Relaxed surfaces of InZn5GaO8 (P21/m)

Miller indices refer to the conventional cell with roughly a = 5.7 Å, b = 3.3 Å, c = 19.2 Å, beta = 95.7°. A slab's termination, or an adsorbate's site, needn't be the most stable one. Unless it was free, the lattice is the bulk crystal's, which may come from another functional.

A (001) slab (2 Ga, 2 In, 16 O and 10 Zn atoms), relaxed in r2SCAN:
30
Lattice="3.2542 0 0 0 5.6797 0 0 0 31.538" pbc="T T F"
O 0.814 1.512 7.127
O 2.441 4.181 7.198
Zn 2.441 0.502 7.509
Ga 0.814 3.287 7.575
O 2.441 0.473 9.54
O 0.814 3.316 9.484
Zn 0.814 1.402 10.128
Zn 2.441 4.29 10.137
O 0.814 1.434 12.1
O 2.441 4.264 12.096
Zn 2.441 0.478 12.713
Zn 0.814 3.313 12.724
O 2.441 0.469 14.673
O 0.814 3.313 14.679
In 0.814 1.419 15.766
In 2.441 4.261 15.772
O 2.441 2.367 16.86
O 0.814 5.211 16.865
Zn 2.441 2.367 18.814
Zn 0.814 5.202 18.825
O 0.814 1.416 19.442
O 2.441 4.245 19.438
Zn 0.814 1.389 21.402
Zn 2.441 4.278 21.41
O 0.814 5.207 21.998
O 2.441 2.364 22.054
Ga 2.441 2.393 23.963
Zn 0.814 5.178 24.029
O 0.814 1.499 24.34
O 2.441 4.168 24.411

A (110) slab (8 Ga, 8 In, 64 O and 40 Zn atoms), relaxed in r2SCAN:
120
Lattice="6.5459 0 0 -1.6597 19.1948 0 0 0 24.5704" pbc="T T F"
O 4.102 1.241 7.168
O 0.826 1.265 7.187
O 0.817 6.468 7.413
O 4.046 6.604 7.478
O 0.89 10.375 7.494
Zn 0.816 8.38 7.594
O 3.971 10.3 7.584
Zn 4.102 3.049 7.694
Zn 0.807 3.087 7.692
Ga 4.05 8.41 7.857
O 0.815 15.56 7.919
O 4.079 15.572 7.919
In 2.464 0.23 8.042
In 5.74 0.224 8.042
Zn 0.799 13.714 8.048
Zn 4.09 13.728 8.049
Zn 2.42 5.848 8.215
O 2.465 3.807 8.313
O 5.717 3.84 8.307
Zn 5.731 5.957 8.28
Zn -0.798 10.777 8.396
Ga 2.393 10.812 8.429
O 2.45 12.788 8.499
O 5.701 8.518 8.6
O -0.833 12.848 8.559
Zn -0.823 16.215 8.685
Zn 2.444 16.221 8.689
O 2.438 8.531 8.79
O -0.827 18.209 8.818
O 2.443 18.211 8.825
O 2.469 1.124 10.01
O 5.742 1.128 10.007
Zn 2.468 3.088 10.249
Zn 5.73 3.101 10.23
O 2.457 6.112 10.328
O 5.731 6.136 10.308
O 2.354 10.727 10.345
O -0.742 10.551 10.413
Ga 2.452 7.987 10.525
Zn 5.736 8.205 10.486
Zn -0.857 13.487 10.509
Zn 2.474 13.452 10.517
O 2.447 15.438 10.596
O -0.82 15.469 10.601
In -0.827 19.143 10.864
In 2.448 19.149 10.866
O 0.825 3.56 11.166
O 4.1 3.572 11.169
Zn 0.782 5.534 11.212
Zn 4.137 5.566 11.255
O 4.002 8.468 11.345
Zn 4.086 10.768 11.293
Ga 0.789 10.95 11.286
O 0.802 12.872 11.407
O 4.088 12.865 11.407
O 0.904 8.369 11.466
Zn 0.818 16.029 11.517
Zn 4.082 16.021 11.519
O 0.814 18.006 11.718
O 4.083 18.002 11.715
O 0.837 0.909 12.853
O 4.114 0.913 12.856
Zn 0.833 2.886 13.054
Zn 4.115 2.894 13.051
O 0.747 10.546 13.104
O 0.849 6.043 13.163
O 4.108 6.05 13.163
O 4.195 10.447 13.225
Ga 0.862 7.965 13.285
Zn 4.11 8.147 13.278
Zn 4.06 13.349 13.316
Zn 0.869 13.381 13.358
O 4.096 15.343 13.401
O 0.825 15.355 13.404
In 0.818 18.966 13.706
In 4.089 18.961 13.705
O 2.471 3.446 13.969
O 5.75 3.478 13.975
Ga -0.801 10.928 14.045
Zn 2.508 5.428 14.061
Zn 5.722 5.463 14.053
Zn 2.461 10.71 14.085
O -0.703 8.188 14.225
O 2.393 8.364 14.158
O -0.807 12.803 14.243
O 2.466 12.779 14.263
Zn -0.817 15.827 14.321
Zn 2.467 15.814 14.341
O -0.818 17.791 14.56
O 2.455 17.787 14.563
O 5.754 0.704 15.745
O 2.478 0.706 15.753
O -0.788 10.384 15.781
Zn 2.474 2.7 15.885
Zn 5.753 2.694 15.882
O 2.483 6.067 16.011
O 2.495 10.397 15.97
O 5.746 6.127 16.071
Ga 5.804 8.103 16.141
Zn 2.449 8.138 16.175
Zn 2.465 12.958 16.29
O -0.814 15.108 16.258
O 2.48 15.075 16.264
Zn -0.769 13.067 16.356
Zn 0.852 5.201 16.523
Zn 4.107 5.187 16.521
In -0.813 18.685 16.528
In 2.457 18.691 16.528
O 4.118 3.343 16.651
O 0.836 3.355 16.652
Ga 4.146 10.505 16.713
Zn 0.844 15.828 16.879
Zn 4.095 15.866 16.876
O 4.225 8.615 16.987
Zn 0.834 10.535 16.977
O 0.761 8.54 17.076
O 4.15 12.311 17.093
O 0.834 12.447 17.157
O 0.825 17.65 17.383
O 4.095 17.674 17.402

A (10-1) slab (4 Ga, 4 In, 32 O and 20 Zn atoms), relaxed in r2SCAN:
60
Lattice="3.2542 0 0 0 19.5378 0 0 0 25.8028" pbc="T T F"
O 0.814 11.003 7.04
Ga 2.441 11.064 7.822
O 2.441 1.024 8.048
Zn 0.814 13.819 7.997
O 0.814 15.667 8.104
O 2.441 12.906 8.458
Zn 2.441 2.75 8.809
In 0.814 19.432 8.769
O 2.441 6.148 9.047
Zn 2.441 16.165 8.979
O 2.441 10.057 9.416
O 2.441 18.12 9.382
Zn 2.441 8.004 9.459
O 0.814 3.395 9.551
Zn 0.814 5.45 9.729
Zn 2.441 13.135 10.471
O 0.814 8.174 10.565
Zn 0.814 10.281 10.605
O 2.441 15.094 10.758
O 0.814 0.517 10.855
O 0.814 12.267 11.131
Zn 0.814 2.439 11.357
In 2.441 18.748 11.516
Zn 0.814 15.541 11.747
O 0.814 5.536 11.841
Ga 0.814 7.417 12.218
O 0.814 17.475 12.191
O 2.441 2.851 12.342
Zn 2.441 4.822 12.7
O 0.814 9.796 12.669
O 2.441 7.552 13.133
Zn 0.814 12.526 13.103
O 0.814 14.497 13.461
Ga 2.441 9.931 13.585
O 2.441 19.41 13.612
O 2.441 11.811 13.961
Zn 2.441 1.806 14.055
In 0.814 18.138 14.287
Zn 2.441 14.908 14.446
O 2.441 5.081 14.672
O 2.441 16.83 14.948
O 0.814 2.254 15.045
Zn 2.441 7.066 15.198
O 2.441 9.174 15.237
Zn 0.814 4.213 15.332
Zn 2.441 11.898 16.074
Zn 0.814 9.344 16.344
O 2.441 13.953 16.252
O 0.814 7.29 16.387
O 0.814 18.765 16.42
Zn 0.814 1.183 16.824
O 0.814 11.2 16.756
Zn 0.814 14.598 16.994
In 2.441 17.454 17.034
O 0.814 4.441 17.345
O 2.441 1.681 17.699
Zn 2.441 3.529 17.806
O 0.814 16.324 17.755
Ga 0.814 6.284 17.981
O 2.441 6.344 18.763

A (100) slab (4 Ga, 4 In, 32 O and 20 Zn atoms), relaxed in r2SCAN:
60
Lattice="3.2542 0 0 0 19.2664 0 0 0 26.3195" pbc="T T F"
O 2.441 6.008 7.363
Zn 2.441 7.874 7.463
O 2.441 1.044 7.861
O 0.814 8.697 7.989
Zn 2.441 2.915 8.106
Zn 0.814 5.67 8.305
O 0.814 3.696 8.676
In 0.814 0.227 8.922
O 0.814 15.756 9.381
Ga 0.814 8.717 9.851
O 0.814 10.8 9.914
Zn 0.814 13.985 9.867
O 2.441 18.446 9.91
O 0.814 6.68 10.087
Zn 2.441 16.479 10.099
O 2.441 13.177 10.503
O 0.814 1.438 10.733
Zn 0.814 3.415 10.687
Ga 2.441 11.246 10.67
O 2.441 8.876 10.774
Zn 2.441 6.198 11.1
O 2.441 4.18 11.423
In 2.441 0.4 11.759
O 2.441 15.996 12.089
Zn 2.441 14.037 12.436
O 2.441 11.129 12.504
Zn 2.441 8.907 12.802
O 0.814 18.672 12.8
Zn 0.814 16.679 12.944
O 2.441 6.851 12.965
Zn 2.441 3.716 13.375
O 0.814 13.543 13.354
O 2.441 1.723 13.52
Zn 0.814 11.487 13.518
O 0.814 9.265 13.815
Zn 0.814 6.357 13.884
O 0.814 4.398 14.23
In 0.814 0.728 14.56
O 0.814 16.215 14.896
Zn 0.814 14.197 15.22
O 0.814 11.518 15.546
Ga 0.814 9.148 15.65
Zn 2.441 16.979 15.632
O 2.441 18.956 15.586
O 0.814 7.217 15.816
Zn 0.814 3.915 16.22
O 2.441 13.714 16.233
O 0.814 1.948 16.41
O 2.441 9.594 16.405
Zn 2.441 6.409 16.453
Ga 2.441 11.678 16.469
O 2.441 4.638 16.939
In 2.441 0.901 17.398
O 2.441 16.699 17.643
Zn 2.441 14.724 18.015
Zn 0.814 17.479 18.214
O 2.441 11.697 18.331
O 0.814 0.083 18.458
Zn 0.814 12.521 18.856
O 0.814 14.386 18.956

A (20-1) slab (8 Ga, 8 In, 64 O and 40 Zn atoms), relaxed in r2SCAN:
120
Lattice="3.2542 0 0 0 38.3872 0 0 0 27.4774" pbc="T T F"
O 2.441 1.219 7.175
O 2.441 6.217 7.412
O 0.814 30.153 7.563
Zn 2.441 3.033 7.69
Zn 2.441 8.046 7.789
O 0.814 34.876 7.961
In 0.814 0.247 8.095
Zn 0.814 33.032 8.108
Zn 0.814 5.739 8.291
Ga 2.441 30.309 8.335
O 0.814 3.729 8.365
O 0.814 8.785 8.43
O 2.441 32.215 8.721
Zn 2.441 35.474 8.773
O 2.441 37.454 8.922
O 2.441 20.482 10.026
O 0.814 1.196 10.064
O 2.441 29.553 10.058
O 0.814 6.471 10.203
Zn 0.814 3.161 10.31
Ga 0.814 8.533 10.273
O 2.441 25.65 10.284
Zn 2.441 27.542 10.412
Zn 2.441 22.298 10.541
O 0.814 10.593 10.64
Zn 2.441 32.734 10.676
O 2.441 34.708 10.695
O 0.814 15.635 10.826
In 2.441 0.024 10.924
In 0.814 19.475 10.91
Zn 0.814 13.811 11.049
Zn 2.441 5.848 11.132
Zn 0.814 25.082 11.081
O 2.441 3.795 11.161
O 2.441 8.543 11.203
O 0.814 23.029 11.193
Zn 0.814 29.953 11.211
Ga 2.441 10.96 11.437
O 2.441 12.896 11.536
O 0.814 27.881 11.485
O 0.814 31.977 11.461
Zn 2.441 16.274 11.621
Zn 0.814 35.299 11.609
O 2.441 18.261 11.699
O 0.814 37.269 11.795
O 2.441 1.036 12.885
O 0.814 20.377 12.885
Zn 2.441 3.035 13.018
O 2.441 6.213 13.076
Zn 0.814 22.349 13.117
O 0.814 25.495 13.149
Zn 2.441 8.287 13.202
O 2.441 10.559 13.231
Ga 0.814 27.412 13.243
O 0.814 29.769 13.343
Zn 0.814 32.528 13.376
O 2.441 15.473 13.513
O 0.814 34.526 13.456
Zn 2.441 13.48 13.579
In 2.441 19.173 13.728
In 0.814 38.27 13.749
Zn 0.814 5.576 13.898
O 0.814 3.583 13.965
O 2.441 22.918 14.021
Zn 2.441 24.915 14.101
O 2.441 27.674 14.134
O 0.814 8.497 14.247
Ga 2.441 30.031 14.234
Zn 0.814 10.77 14.276
O 2.441 31.948 14.328
O 0.814 12.844 14.401
Zn 2.441 35.095 14.361
Zn 0.814 16.021 14.459
O 0.814 18.02 14.592
O 2.441 37.067 14.592
O 2.441 20.175 15.683
O 0.814 0.796 15.778
Zn 0.814 2.782 15.857
O 0.814 6.16 15.941
Zn 2.441 22.145 15.869
Ga 0.814 8.097 16.04
O 2.441 25.467 16.016
O 2.441 29.562 15.992
O 0.814 10.514 16.275
Zn 0.814 13.208 16.346
O 0.814 15.261 16.316
Zn 2.441 27.49 16.266
O 2.441 34.414 16.285
Zn 2.441 5.246 16.429
Zn 2.441 32.362 16.397
In 0.814 19.032 16.553
In 2.441 37.969 16.568
O 2.441 3.421 16.652
O 2.441 8.464 16.837
O 0.814 22.736 16.783
Zn 0.814 24.71 16.802
Zn 0.814 35.146 16.937
Zn 0.814 29.901 17.066
Ga 2.441 10.523 17.204
Zn 2.441 15.895 17.167
O 0.814 31.793 17.194
O 2.441 12.585 17.274
O 2.441 17.861 17.413
O 0.814 27.891 17.42
O 0.814 36.962 17.451
O 0.814 19.99 18.556
Zn 0.814 21.969 18.704
O 0.814 25.228 18.756
O 2.441 10.271 19.048
O 2.441 15.327 19.113
Ga 0.814 27.135 19.142
Zn 2.441 13.317 19.187
In 2.441 18.809 19.382
Zn 2.441 24.412 19.37
O 2.441 22.568 19.516
Zn 0.814 11.01 19.689
Zn 0.814 16.023 19.787
O 2.441 27.29 19.914
O 0.814 12.84 20.065
O 0.814 17.837 20.302

A (010) slab (8 Ga, 8 In, 64 O and 40 Zn atoms), relaxed in r2SCAN:
120
Lattice="5.6797 0 0 -1.9128 19.1712 0 0 0 25.7296" pbc="T T F"
O 2.524 1.067 7.095
O 4.313 8.751 7.081
O 4.215 12.655 7.111
O -1.613 18.133 7.092
O 4.264 3.827 7.226
O 2.363 6.601 7.186
O 2.157 10.301 7.224
Zn 4.159 10.746 7.207
O 2.298 15.41 7.21
In 4.252 0.014 7.262
Zn 2.617 13.568 7.335
Zn 4.007 5.686 7.406
Ga 2.538 8.441 7.418
Zn 2.659 2.911 7.486
Zn 3.934 16.284 7.476
In 1.411 0.012 8.673
Zn 1.39 5.763 8.693
O 1.408 12.843 8.718
Zn -0.518 13.389 8.651
O -0.565 15.445 8.739
O 5.24 1.159 8.77
Zn 5.275 3.156 8.76
O 1.479 3.74 8.765
O -0.479 6.276 8.801
Zn -0.471 8.358 8.767
Ga 1.382 10.91 8.777
Zn 1.299 16.055 8.754
O 1.353 18.045 8.772
O -0.399 10.583 8.872
O 1.495 8.48 9.012
O 2.367 1.098 10.348
O -1.454 18.083 10.341
In 4.256 0.011 10.424
Zn 2.404 3.079 10.443
O 4.294 3.66 10.427
O 2.379 6.168 10.449
O 4.155 8.534 10.446
O 2.268 10.738 10.441
Zn 4.235 10.915 10.449
O 4.236 12.989 10.37
Zn 2.355 13.518 10.376
O 2.298 15.502 10.396
Zn -1.485 16.094 10.418
Zn 4.326 5.654 10.458
Ga 2.406 8.07 10.539
In 1.418 0.002 12.009
Ga 1.367 11.053 12.018
O 1.371 12.967 12.027
Zn -0.549 13.556 12.008
O -0.515 15.546 12.033
Zn 1.371 16.136 12.021
O 1.394 18.101 12.048
O 5.21 1.074 12.055
Zn 5.221 3.04 12.054
O 1.441 3.614 12.068
Zn 1.4 5.58 12.082
O -0.445 6.209 12.093
Zn -0.468 8.294 12.056
O 1.518 8.468 12.114
O -0.388 10.584 12.055
O 2.249 10.704 13.616
O 4.212 12.962 13.636
Zn 2.367 13.591 13.648
In 4.262 -0.002 13.721
O 2.373 1.07 13.682
Zn 2.396 3.036 13.708
O 4.282 3.626 13.696
Zn 4.315 5.615 13.721
O 2.396 6.204 13.703
Ga 2.4 8.118 13.711
O 4.155 8.588 13.675
Zn 4.235 10.877 13.674
O 2.326 15.557 13.661
Zn -1.454 16.131 13.675
O -1.443 18.097 13.674
Ga 1.361 11.102 15.19
Zn 5.252 3.077 15.311
O 1.469 3.669 15.333
Zn -0.469 8.257 15.281
O 1.499 8.433 15.289
O -0.388 10.637 15.284
O 1.387 13.003 15.281
Zn -0.559 13.517 15.272
O -0.527 15.511 15.303
Zn 1.363 16.092 15.287
In -0.489 19.16 15.306
O 5.221 1.088 15.388
Zn 1.412 5.653 15.354
O -0.469 6.182 15.359
O 1.4 18.073 15.381
O 2.272 10.691 16.717
O 4.165 8.589 16.858
O 4.246 12.896 16.928
O 2.414 1.127 16.958
Zn 2.468 3.116 16.976
O 4.332 3.726 16.991
O 2.359 6.329 17.011
Ga 2.385 8.261 16.952
Zn 4.238 10.813 16.963
Zn 2.377 13.409 17.037
O 2.288 15.431 16.965
Zn -1.508 16.015 16.969
O -1.473 18.013 16.96
Zn 4.285 5.782 17.078
In 2.356 19.159 17.057
Zn 1.108 16.26 18.243
Zn -0.167 2.887 18.253
Ga 1.229 10.73 18.312
Zn -0.24 13.485 18.323
Zn 1.15 5.603 18.394
O 1.468 3.761 18.519
Zn -0.392 8.426 18.523
O 1.61 8.87 18.506
O 1.404 12.57 18.543
O -0.497 15.344 18.504
In -0.485 19.158 18.468
O 5.38 1.038 18.637
O -0.448 6.516 18.618
O -0.547 10.42 18.649
O 1.243 18.104 18.635

A (21-1) slab (10 Ga, 10 In, 80 O and 50 Zn atoms), relaxed in r2SCAN:
150
Lattice="8.6382 0 0 -3.7095 19.1839 0 0 0 25.2506" pbc="T T F"
O 4.561 6.146 7.257
O 4.548 0.994 7.388
Ga 4.276 7.906 7.47
O 2.561 8.285 7.508
Zn 4.396 2.872 7.733
O 2.697 3.624 7.773
In 2.835 0.032 7.937
Zn 2.858 5.493 7.897
O -0.864 15.444 7.987
O -0.808 10.301 8.135
O -2.591 18.167 8.123
O 5.574 8.854 8.249
O -1.004 6.464 8.278
Zn -1.019 8.362 8.254
Zn -1.131 13.618 8.253
O 5.866 12.754 8.378
O 7.651 1.126 8.495
Zn 6.006 10.856 8.499
Zn -2.414 16.332 8.533
Zn 5.94 5.679 8.605
Zn 7.573 2.955 8.848
O 5.802 3.678 8.766
In 5.869 0.158 8.9
O 2.208 15.486 9.033
Ga 2.093 8.468 9.294
O 2.055 10.443 9.326
Zn 0.438 16.15 9.26
O 0.406 18.14 9.268
O 2.079 6.322 9.416
O 0.306 12.838 9.363
Zn 2.049 13.661 9.362
Ga 0.303 10.893 9.458
O 2.17 1.202 9.595
Zn 2.08 3.196 9.587
Zn 0.2 5.869 9.656
In 0.304 0.083 9.849
O 0.294 8.468 9.816
O 0.238 3.832 9.886
Zn 5.214 13.576 10.01
O 5.29 15.586 10.035
Zn 5.254 8.421 10.331
Zn 3.42 16.218 10.325
O 3.395 18.193 10.275
O 5.291 6.335 10.387
O 5.311 10.561 10.359
O 3.422 13.008 10.503
Zn 3.405 10.988 10.555
O 5.234 1.236 10.665
Zn 5.148 3.224 10.667
O 3.35 8.393 10.662
Zn 3.388 5.972 10.864
O 3.344 3.874 10.951
In 3.408 0.105 11.053
O -0.278 15.597 11.094
O -0.39 10.792 11.234
Zn -0.297 13.613 11.206
O -2.158 18.212 11.363
Ga -0.29 8.26 11.533
O -2.169 13.05 11.547
Zn -2.105 16.235 11.472
O -0.312 6.351 11.578
Ga 6.481 11.133 11.643
O 8.35 1.22 11.676
Zn -0.308 3.199 11.714
Zn 6.446 5.8 11.866
O 6.549 8.608 11.873
O 6.47 3.815 11.991
In 6.522 0.133 12.101
O 2.842 15.679 12.162
Zn 2.808 13.698 12.271
O 2.89 10.691 12.431
Zn 2.796 8.492 12.537
Zn 0.973 16.226 12.499
O 0.962 18.228 12.464
O 0.978 13.095 12.558
O 2.782 6.4 12.693
Zn 0.963 11.003 12.714
O 2.797 1.268 12.787
Zn 2.786 3.269 12.752
O 0.869 8.804 12.82
Zn 0.951 5.798 12.98
In 0.947 0.179 13.149
O 0.917 3.816 13.089
O -2.71 15.681 13.26
O 5.849 10.887 13.377
Zn 5.951 13.696 13.384
Zn 4.068 16.297 13.536
Ga 5.916 8.363 13.608
O 4.047 18.276 13.574
O 5.928 6.446 13.703
Ga 4.05 11.235 13.718
O 4.072 13.145 13.673
Zn 5.865 3.261 13.778
O 5.918 1.283 13.888
Zn 4.057 5.882 14.044
O 4.149 8.704 14.017
In 4.061 0.207 14.198
O 4.037 3.898 14.157
O 0.415 15.621 14.3
Zn 0.371 13.523 14.387
O 0.409 11.102 14.589
Zn -1.389 16.271 14.583
O -1.475 18.26 14.585
O 0.338 6.488 14.747
Zn 0.354 8.508 14.695
Zn 0.34 3.277 14.925
O -1.552 8.934 14.891
Zn -1.495 11.074 14.919
O -1.532 13.161 14.863
O 0.364 1.303 14.976
O 7.107 3.909 15.216
Zn 7.184 5.919 15.24
In 7.165 0.228 15.401
O 3.465 11.027 15.434
O 3.522 15.664 15.365
Zn 3.559 13.627 15.595
Zn 1.679 16.299 15.664
O 1.589 18.293 15.655
Ga 3.457 8.602 15.793
O 1.681 13.174 15.834
Zn 1.71 5.835 15.889
O 3.453 6.658 15.888
O 1.705 9.052 15.925
O 3.353 1.355 15.982
Zn 3.322 3.346 15.99
Ga 1.667 11.027 15.956
O 1.552 4.009 16.218
In 1.6 0.154 16.351
Zn 4.825 16.54 16.402
O -2.042 15.817 16.484
Zn -2.181 13.817 16.645
Zn 6.174 3.164 16.718
Zn 6.392 8.639 16.752
O 4.747 18.37 16.756
O 6.531 6.741 16.873
Zn 4.89 5.878 16.998
O -1.815 10.642 17.002
Zn 4.778 11.134 16.996
O 4.763 13.031 16.973
O 6.351 1.329 17.127
O 4.567 9.194 17.115
In 4.634 0.279 17.314
O 4.623 4.051 17.264
Zn 0.901 14.002 17.353
O 1.063 15.872 17.478
Zn -0.637 16.623 17.517
O 1.198 11.21 17.742
Ga -0.517 11.59 17.78
O -0.789 18.502 17.863
O -0.802 13.35 17.994
